Relaxed structures: AlGaTe2

In AlGaTe2, every Te atom was replaced by S or Se. Each began in the structure of AlGaTe2, and the atoms and the lattice relaxed within its symmetry.

AlGaSe2 (Cm), held on the lattice of AlGaTe2, relaxed in HSE06+D3 (VASP):
{"group": "Cm", "cell": {"a": 7.084, "b": 12.27, "c": 8.974, "beta": 105.3}, "sites": [["Al", "2a", 0.2213, 0.5, 0.1634], ["Al", "4b", 0.1151, 0.1667, 0.8457], ["Ga", "2a", 0.1242, 0.5, 0.8731], ["Ga", "4b", 0.2115, 0.1666, 0.1341], ["Se", "2a", 0.4189, 0.5, 0.7434], ["Se", "2a", 0.4222, 0, 0.258], ["Se", "4b", 0.4118, 0.169, 0.7433], ["Se", "4b", 0.4182, 0.3347, 0.258]]}

AlGaSe2 (Cm), held on the lattice of AlGaTe2, relaxed in rVV10 (our DFT code):
{"group": "Cm", "cell": {"a": 7.226, "b": 12.516, "c": 8.809, "beta": 105.88}, "sites": [["Al", "2a", 0.1073, 0.5, 0.8219], ["Al", "4b", 0.2213, 0.1667, 0.164], ["Ga", "2a", 0.2088, 0.5, 0.1257], ["Ga", "4b", 0.1214, 0.1666, 0.8646], ["Se", "2a", 0.4062, 0.5, 0.7305], ["Se", "2a", 0.4146, 0, 0.268], ["Se", "4b", 0.4121, 0.1647, 0.7304], ["Se", "4b", 0.4268, 0.3293, 0.268]]}

AlGaSe2 (Cm), held on the lattice of AlGaTe2, relaxed in r2SCAN+D3(BJ) (our DFT code):
{"group": "Cm", "cell": {"a": 7.085, "b": 12.272, "c": 8.841, "beta": 105.51}, "sites": [["Al", "2a", 0.1109, 0.5, 0.8328], ["Al", "4b", 0.219, 0.1667, 0.1571], ["Ga", "2a", 0.2092, 0.5, 0.127], ["Ga", "4b", 0.1216, 0.1666, 0.8651], ["Se", "2a", 0.4107, 0.5, 0.7382], ["Se", "2a", 0.4162, 0, 0.2604], ["Se", "4b", 0.4136, 0.1657, 0.7381], ["Se", "4b", 0.4222, 0.3313, 0.2605]]}
